Relaxed structures: GaAs/GaP on GaAs0.5P0.5(110)

Each layer is strained to the substrate's lattice, and an alloy is one quasirandom cell.

A superlattice of the two layers (8 As, 16 Ga and 8 P atoms), relaxed in r2SCAN:
32
Lattice="3.9195 0 0 0 5.543 0 0 0 31.3853" pbc="T T T"
Ga 0 0.043 0.981
As 1.96 4.157 1.005
As 0 1.386 3.019
Ga 1.96 2.803 3.031
Ga 0 0.025 5.043
As 1.96 4.157 5.053
As 0 1.383 7.066
Ga 1.96 2.794 7.072
Ga 0 0.022 9.087
As 1.96 4.154 9.093
As 0 1.385 11.106
Ga 1.96 2.796 11.115
Ga 0 0.031 13.128
As 1.96 4.158 13.138
As 0 1.386 15.152
Ga 1.96 2.815 15.176
P 1.96 4.157 17.114
Ga 0 5.502 17.134
P 0 1.382 19.019
Ga 1.96 2.743 19.011
P 1.96 4.154 20.914
Ga 0 5.521 20.922
P 0 1.385 22.825
Ga 1.96 2.752 22.821
P 1.96 4.157 24.724
Ga 0 5.523 24.729
P 0 1.383 26.634
Ga 1.96 2.749 26.626
P 1.96 4.155 28.526
Ga 0 5.514 28.536
P 0 1.386 30.43
Ga 1.96 2.73 30.409
